Relaxed structures: Fm-3m ZrO2(110) on Ima2 Ca2Al2O5(010)

4 cells of ZrO2(110) on 1 of Ca2Al2O5(010), with [001] along [001]; the film is strained by +2.6% and +0.1% in the plane and −0.4% along its normal. The learned potential PET-MAD placed the film on the substrate, for up to three pairs of terminations. DFT then relaxed up to 6 Å on each side of the interface, with the rest of the substrate held and the rest of the film rigid, and the same atoms of each slab alone.

The interface (28 Al, 28 Ca, 158 O and 44 Zr atoms), relaxed in r2SCAN+rVV10:
258
Lattice="5.2142 0 0 0 14.3772 0 0 0 51.2" pbc="T T F"
O 1.18 7.242 6.508
O 1.181 14.325 6.509
O 0.648 10.782 6.854
O 2.862 5.177 7.245
O 2.862 2.013 7.253
Al 2.284 10.78 7.283
Ca 5.212 1.569 7.381
Ca 5.211 5.621 7.369
Ca 5.213 8.822 7.594
Ca 5.213 12.743 7.593
Al 2.467 0.213 7.673
Al 2.467 6.979 7.672
O 2.881 9.244 7.778
O 2.881 12.314 7.781
Al 2.478 3.597 7.907
O 0.705 3.598 8.255
O 3.99 0.144 8.773
O 3.99 7.039 8.775
O 1.393 0.234 9.081
O 1.393 6.954 9.081
O 3.278 3.597 9.499
Al 5.033 3.596 9.833
O 0.16 9.209 9.943
O 0.159 12.358 9.943
Ca 2.641 8.728 10.092
Ca 2.642 12.837 10.091
Al 0.059 7.196 10.268
Al 0.059 14.366 10.269
Ca 2.648 1.59 10.433
Ca 2.646 5.601 10.434
O 0.1 2.046 10.579
O 0.103 5.143 10.583
Al 5.027 10.783 10.639
O 3.263 10.783 10.984
O 3.935 7.336 11.554
O 3.934 14.229 11.553
O 1.328 7.34 11.669
O 1.328 14.226 11.669
O 0.645 10.783 12.224
Al 2.401 10.783 12.555
O 2.733 2.027 12.661
O 2.733 5.162 12.661
Ca 0.016 1.544 12.828
Ca 0.016 5.645 12.828
Al 2.657 0 12.957
Al 2.657 7.189 12.957
Ca 0.016 8.732 13.085
Ca 0.016 12.834 13.085
O 2.733 9.216 13.252
O 2.733 12.35 13.252
Al 2.401 3.594 13.358
O 0.645 3.594 13.689
O 1.347 0.146 14.291
O 3.955 0.146 14.317
O 1.347 7.043 14.291
O 3.955 7.043 14.317
O 3.252 3.594 14.919
Al 5.008 3.594 15.251
O 0.126 9.216 15.357
O 0.126 12.35 15.357
Ca 2.623 8.732 15.524
Ca 2.623 12.834 15.524
Al 0.05 0 15.652
Al 0.05 7.189 15.652
Ca 2.623 1.544 15.78
Ca 2.623 5.645 15.78
O 0.126 2.027 15.947
O 0.126 5.162 15.947
Al 5.008 10.783 16.053
O 3.252 10.783 16.385
O 1.347 7.335 17.013
O 3.955 7.335 16.987
O 1.347 14.231 17.013
O 3.955 14.231 16.987
O 0.645 10.783 17.615
Al 2.401 10.783 17.946
O 2.733 2.027 18.052
O 2.733 5.162 18.052
Ca 0.016 1.544 18.219
Ca 0.016 5.645 18.219
Al 2.657 0 18.348
Al 2.657 7.189 18.348
Ca 0.016 8.732 18.476
Ca 0.016 12.834 18.476
O 2.733 9.216 18.643
O 2.733 12.35 18.643
Al 2.401 3.594 18.749
O 0.645 3.594 19.08
O 1.307 0.144 19.618
O 1.303 7.07 19.619
O 3.937 0.127 19.754
O 3.918 7.066 19.82
O 3.296 3.57 20.263
Al 5.031 3.628 20.684
O 0.056 12.252 20.727
O 0.109 9.192 20.839
Ca 2.501 5.56 20.868
Ca 2.648 8.803 20.863
Ca 2.684 12.741 20.855
Ca 2.589 1.541 21.046
Al 0.058 0.011 21.082
Al 0.089 7.161 21.188
O 0.167 5.223 21.301
O 0.171 2.078 21.39
Al 5.029 10.753 21.609
O 3.249 10.725 21.906
O 1.442 14.095 22.162
O 1.599 7.392 22.264
O 4.134 14.372 22.549
O 4.284 7.362 22.878
O 2.855 4.982 23.024
O 2.463 1.908 23.241
O 0.681 10.812 23.194
Al 2.74 6.709 23.374
Al 2.452 11.033 23.442
Al 2.575 14.34 23.442
Ca 0.166 1.662 23.834
Al 2.748 3.484 23.871
O 2.93 12.61 23.937
Ca 0.44 8.651 24.365
Ca 5.206 12.698 24.497
Ca 0.088 5.187 24.618
O 2.85 9.946 24.718
O 4.181 3.288 24.812
O 1.502 0.087 24.92
O 1.93 6.751 24.924
O 1.62 3.696 25.202
O 4.431 8.135 26.262
O 3.998 1.13 26.418
O 1.211 12.076 26.418
Zr 2.95 3.05 26.637
O 4.037 5.199 26.647
Zr 2.632 10.627 26.625
O 3.851 12.381 26.572
Zr 2.9 6.965 26.738
O 1.707 8.745 26.746
Zr 2.475 14.049 26.662
O 1.601 1.559 27.175
Zr 0.205 8.618 28.122
O 4.085 10.258 28.107
O 1.75 3.88 28.237
O 1.421 6.661 28.211
Zr 5.137 1.242 28.32
O 4.291 3.131 28.317
Zr 5.148 12.143 28.284
O 1.295 13.802 28.344
O 1.409 10.537 28.434
Zr 5.159 5.062 28.504
O 3.926 13.979 28.527
O 4.061 6.988 28.587
O 1.052 1.495 30.084
O 3.719 5.008 30.115
O 0.971 8.544 30.093
O 3.579 12.127 30.097
O 3.612 1.456 30.194
Zr 2.472 3.253 30.16
Zr 2.521 6.88 30.205
O 0.957 12.254 30.223
Zr 2.506 13.986 30.185
O 1.084 5.078 30.278
O 3.499 8.689 30.338
Zr 2.423 10.411 30.267
Zr 5.105 1.447 31.967
O 1.192 3.244 31.967
O 3.804 3.244 31.967
Zr 5.105 5.042 31.967
O 1.192 6.839 31.967
O 3.804 6.838 31.967
Zr 5.105 8.636 31.967
O 1.192 10.433 31.967
O 3.804 10.432 31.967
Zr 5.105 12.23 31.967
O 1.192 14.027 31.967
O 3.804 14.027 31.967
O 1.197 1.447 33.756
O 3.799 1.447 33.757
Zr 2.498 3.245 33.756
O 1.197 5.041 33.756
O 3.799 5.042 33.757
Zr 2.498 6.839 33.756
O 1.197 8.635 33.756
O 3.799 8.636 33.757
Zr 2.498 10.433 33.756
O 1.197 12.229 33.756
O 3.799 12.23 33.757
Zr 2.498 14.028 33.756
Zr 5.105 1.447 35.545
O 1.192 3.244 35.546
O 3.804 3.244 35.545
Zr 5.105 5.042 35.545
O 1.192 6.839 35.546
O 3.804 6.838 35.545
Zr 5.105 8.636 35.545
O 1.192 10.433 35.546
O 3.804 10.432 35.545
Zr 5.105 12.23 35.545
O 1.192 14.027 35.546
O 3.804 14.027 35.545
O 1.197 1.447 37.334
O 3.799 1.447 37.335
Zr 2.498 3.245 37.335
O 1.197 5.041 37.334
O 3.799 5.042 37.335
Zr 2.498 6.839 37.335
O 1.197 8.635 37.334
O 3.799 8.636 37.335
Zr 2.498 10.433 37.335
O 1.197 12.229 37.334
O 3.799 12.23 37.335
Zr 2.498 14.028 37.335
Zr 5.105 1.447 39.124
O 1.192 3.244 39.124
O 3.804 3.244 39.124
Zr 5.105 5.042 39.124
O 1.192 6.839 39.124
O 3.804 6.838 39.124
Zr 5.105 8.636 39.124
O 1.192 10.433 39.124
O 3.804 10.432 39.124
Zr 5.105 12.23 39.124
O 1.192 14.027 39.124
O 3.804 14.027 39.124
O 1.535 1.446 40.837
Zr 2.537 3.243 40.779
O 1.535 5.041 40.837
Zr 2.537 6.837 40.779
O 1.535 8.635 40.837
Zr 2.537 10.432 40.779
O 1.535 12.229 40.837
Zr 2.537 14.026 40.779
O 4.108 1.448 40.995
O 4.108 5.042 40.995
O 4.108 8.636 40.995
O 4.108 12.23 40.995
O 3.203 3.244 42.772
O 3.203 6.838 42.772
O 3.203 10.433 42.772
O 3.203 14.027 42.772
O 0.538 3.242 42.865
O 0.538 6.836 42.865
O 0.538 10.431 42.865
O 0.538 14.025 42.865
Zr 4.607 1.445 43.103
Zr 4.607 5.039 43.103
Zr 4.607 8.633 43.103
Zr 4.607 12.227 43.103
Zr 1.94 3.242 44.336
Zr 1.94 6.837 44.336
Zr 1.94 10.431 44.336
Zr 1.94 14.025 44.336
O 3.265 1.448 44.63
O 3.265 5.043 44.63
O 3.265 8.637 44.63
O 3.265 12.231 44.63
O 0.815 1.445 44.695
O 0.815 5.039 44.695
O 0.815 8.633 44.695
O 0.815 12.228 44.695

The strained slab of Fm-3m ZrO2(110) alone (88 O and 44 Zr atoms), relaxed in r2SCAN+rVV10:
132
Lattice="5.2142 0 0 0 14.3772 0 0 0 32" pbc="T T F"
O 0.807 1.437 6.868
O 3.265 1.438 6.936
O 0.808 5.032 6.868
O 3.265 5.031 6.936
O 0.807 8.626 6.868
O 3.265 8.626 6.935
O 0.808 12.221 6.868
O 3.265 12.22 6.936
Zr 1.95 3.234 7.22
Zr 1.949 6.829 7.22
Zr 1.95 10.423 7.22
Zr 1.949 14.017 7.22
Zr 4.621 1.438 8.454
Zr 4.621 5.032 8.454
Zr 4.621 8.626 8.454
Zr 4.621 12.22 8.454
O 0.579 3.235 8.711
O 0.579 6.829 8.711
O 0.579 10.423 8.711
O 0.579 14.018 8.712
O 3.244 3.235 8.77
O 3.244 6.829 8.769
O 3.244 10.423 8.77
O 3.244 14.017 8.769
O 4.103 1.437 10.559
O 4.102 5.032 10.559
O 4.104 8.626 10.558
O 4.103 12.22 10.559
O 1.526 1.438 10.704
O 1.527 5.032 10.705
O 1.527 8.627 10.705
O 1.526 12.221 10.704
Zr 2.53 3.235 10.754
Zr 2.53 6.83 10.754
Zr 2.53 10.424 10.754
Zr 2.53 14.018 10.754
Zr 5.096 1.438 12.421
O 1.184 3.235 12.421
O 3.795 3.235 12.421
Zr 5.096 5.032 12.421
O 1.184 6.83 12.421
O 3.795 6.829 12.421
Zr 5.096 8.627 12.421
O 1.184 10.424 12.421
O 3.795 10.423 12.421
Zr 5.096 12.221 12.421
O 1.184 14.018 12.421
O 3.795 14.018 12.421
O 1.188 1.437 14.21
O 3.791 1.438 14.211
Zr 2.489 3.235 14.21
O 1.188 5.032 14.21
O 3.791 5.032 14.211
Zr 2.489 6.83 14.21
O 1.188 8.626 14.21
O 3.791 8.627 14.211
Zr 2.489 10.424 14.21
O 1.188 12.22 14.21
O 3.791 12.221 14.211
Zr 2.489 14.018 14.21
Zr 5.096 1.438 16
O 1.184 3.235 16
O 3.795 3.235 15.999
Zr 5.096 5.032 16
O 1.184 6.83 16
O 3.795 6.829 15.999
Zr 5.096 8.627 16
O 1.184 10.424 16
O 3.795 10.423 15.999
Zr 5.096 12.221 16
O 1.184 14.018 16
O 3.795 14.018 15.999
O 1.188 1.437 17.789
O 3.791 1.438 17.789
Zr 2.489 3.235 17.789
O 1.188 5.032 17.789
O 3.791 5.032 17.789
Zr 2.489 6.83 17.789
O 1.188 8.626 17.789
O 3.791 8.627 17.789
Zr 2.489 10.424 17.789
O 1.188 12.22 17.789
O 3.791 12.221 17.789
Zr 2.489 14.018 17.789
Zr 5.096 1.438 19.578
O 1.184 3.235 19.579
O 3.795 3.235 19.578
Zr 5.096 5.032 19.578
O 1.184 6.83 19.579
O 3.795 6.829 19.578
Zr 5.096 8.627 19.578
O 1.184 10.424 19.579
O 3.795 10.423 19.578
Zr 5.096 12.221 19.578
O 1.184 14.018 19.579
O 3.795 14.018 19.578
Zr 2.528 3.234 21.234
Zr 2.528 6.828 21.234
Zr 2.528 10.422 21.234
Zr 2.528 14.017 21.234
O 1.526 1.437 21.292
O 1.526 5.032 21.292
O 1.526 8.626 21.292
O 1.526 12.22 21.292
O 4.099 1.438 21.449
O 4.099 5.033 21.449
O 4.099 8.627 21.449
O 4.099 12.221 21.449
O 3.195 3.235 23.226
O 3.195 6.829 23.226
O 3.195 10.424 23.226
O 3.195 14.018 23.226
O 0.529 3.233 23.319
O 0.529 6.827 23.319
O 0.529 10.421 23.319
O 0.529 14.016 23.319
Zr 4.598 1.435 23.557
Zr 4.598 5.03 23.557
Zr 4.598 8.624 23.557
Zr 4.598 12.218 23.557
Zr 1.931 3.233 24.79
Zr 1.931 6.827 24.79
Zr 1.931 10.422 24.79
Zr 1.931 14.016 24.79
O 0.807 1.435 25.15
O 3.256 1.439 25.084
O 0.807 5.03 25.15
O 3.256 5.033 25.084
O 0.807 8.624 25.15
O 3.256 8.628 25.084
O 0.807 12.218 25.15
O 3.256 12.222 25.084
